Relaxed point defects in Al2Zn2Se5 (P21)

Each is one defect in a periodic cell, named by the atoms that it adds and removes. Nearby atoms may have rearranged, and its site needn't be the most stable one. Unless it was free, the lattice is the bulk crystal's, which may come from another functional.

As in place of one Se atom (Al16AsSe39Zn16, charge -1), relaxed in r2SCAN:
72
Lattice="-3.4324 6.4508 9.7656 3.4324 6.4508 -9.7656 -13.761 0 0.0121" pbc="T T T"
Se -5.788 7.147 -7.809
Se 1.098 7.154 -7.818
Al -11.412 6.5 -5.886
Al -4.518 6.504 -5.904
Se -9.157 7.121 -5.929
Se -2.268 7.118 -5.935
Se -11.46 4.037 -5.805
Se -4.58 4.041 -5.819
Se 1.111 7.259 -3.959
Al -5.822 3.271 -3.869
Al 1.057 3.268 -3.87
Zn -1.272 6.332 -3.853
Se -5.76 7.263 -3.949
Al -5.811 9.731 -3.873
Se -8.07 3.891 -3.825
Se -1.199 3.895 -3.843
Zn -8.191 6.325 -3.848
Al 1.111 9.769 -3.769
Se -8.058 10.338 -3.833
Se -1.18 10.347 -3.85
Se -11.442 3.94 -1.953
Se -4.558 3.93 -1.961
Se -4.55 10.38 -1.959
Zn -11.454 6.415 -1.869
Zn -4.531 6.403 -1.881
Se -9.176 7.282 -1.859
Se -2.293 7.307 -1.874
As -11.243 10.305 -1.95
Se -8.012 4.007 -0.058
Se -1.142 4.018 -0.078
Al -12.582 9.677 -0.079
Se -8.006 10.469 -0.052
Se -1.117 10.47 -0.058
Se -12.634 0.804 0.047
Al -12.655 3.193 0.001
Al -5.766 3.186 0.001
Al -8.002 6.413 -0.002
Al -1.112 6.426 -0.004
Al -5.764 9.649 0.005
Al -8.01 12.88 -0.02
Al -1.106 12.865 -0.006
Se -5.752 0.783 0.067
Se -12.64 7.236 0.09
Se -5.754 7.24 0.062
Zn -9.247 3.163 1.877
Zn -2.342 3.174 1.878
Se -11.482 4.075 1.875
Se -4.594 4.078 1.855
Zn -9.263 9.636 1.877
Zn -2.328 9.626 1.868
Se -11.491 10.524 1.898
Se -4.582 10.525 1.865
Se -9.216 7.156 1.956
Se -2.34 7.156 1.95
Zn -5.572 3.105 3.849
Se -5.7 7.118 3.841
Zn -5.594 9.551 3.841
Zn -12.513 3.111 3.857
Se -14.914 4.038 3.932
Se -8.006 4.039 3.936
Al -14.845 6.492 3.878
Al -7.952 6.504 3.863
Se -12.587 7.105 3.859
Zn -12.474 9.536 3.853
Se -9.197 7.259 5.819
Se -2.296 7.274 5.824
Zn -4.696 6.321 5.923
Zn -11.647 6.323 5.963
Zn -14.834 6.227 7.914
Zn -7.96 6.401 7.886
Se -5.722 7.304 7.895
Se -12.616 7.353 7.918

As in place of one Se atom (Al16AsSe39Zn16, charge +1), loosely relaxed in r2SCAN:
72
Lattice="-3.4324 6.4508 9.7656 3.4324 6.4508 -9.7656 -13.761 0 0.0121" pbc="T T T"
Se -5.819 7.156 -7.792
Se 0.982 7.141 -7.677
Se -9.165 7.1 -5.964
Al -4.536 6.501 -5.885
Se -2.287 7.122 -5.93
Se -11.444 4.034 -5.812
Se -4.581 4.039 -5.817
Al -11.418 6.494 -5.819
Al -5.83 3.325 -3.858
Al 1.1 3.28 -3.863
Zn -8.195 6.333 -3.857
Se -5.763 7.253 -3.92
Se 1.109 7.263 -3.902
Al -5.831 9.705 -3.881
Al 1.075 9.719 -3.86
Se -8.088 3.9 -3.822
Se -1.16 3.9 -3.827
Zn -1.299 6.328 -3.849
Se -8.081 10.329 -3.835
Se -1.178 10.339 -3.805
Se -4.516 3.88 -1.952
Se -4.558 10.418 -1.96
Se -11.407 3.965 -1.946
Zn -11.397 6.419 -1.855
Zn -4.513 6.364 -1.861
Se -9.157 7.327 -1.865
Se -2.312 7.345 -1.894
Se -11.41 10.338 -1.944
As -12.973 0.882 -0.347
Se -8.025 4.012 -0.084
Se -1.174 4.086 -0.051
Se -8.011 10.458 -0.056
Al -5.776 3.221 0.003
Al -12.685 3.297 -0.006
Al -7.988 6.423 -0.011
Al -1.144 6.472 -0.018
Al -12.636 9.625 0.017
Al -5.767 9.622 0.036
Se -1.188 10.324 -0.031
Al -8.03 12.861 0.042
Se -5.746 0.786 0.128
Se -12.634 7.23 0.091
Se -5.729 7.222 0.079
Al -1.15 12.63 0.372
Zn -9.229 3.175 1.865
Zn -2.351 3.186 1.883
Se -11.476 4.057 1.878
Se -4.607 4.069 1.88
Se -2.378 7.103 1.949
Zn -9.244 9.619 1.882
Se -4.597 10.525 1.885
Se -11.477 10.568 1.859
Se -9.172 7.151 1.968
Zn -2.389 9.541 1.951
Zn -12.493 3.078 3.847
Al -14.76 6.483 3.786
Se -12.512 7.114 3.76
Zn -12.454 9.554 3.842
Zn -5.592 3.101 3.872
Se -8.007 4.023 3.947
Al -7.898 6.473 3.862
Zn -5.586 9.556 3.875
Se -14.883 4.023 3.951
Se -5.662 7.123 3.974
Se -9.244 7.303 5.735
Se -2.147 7.271 5.733
Zn -11.682 6.308 5.88
Zn -4.484 6.299 5.947
Zn -8.696 6.241 7.813
Zn -14.817 6.339 7.868
Se -12.594 7.293 7.91
Se -4.828 7.445 8.116
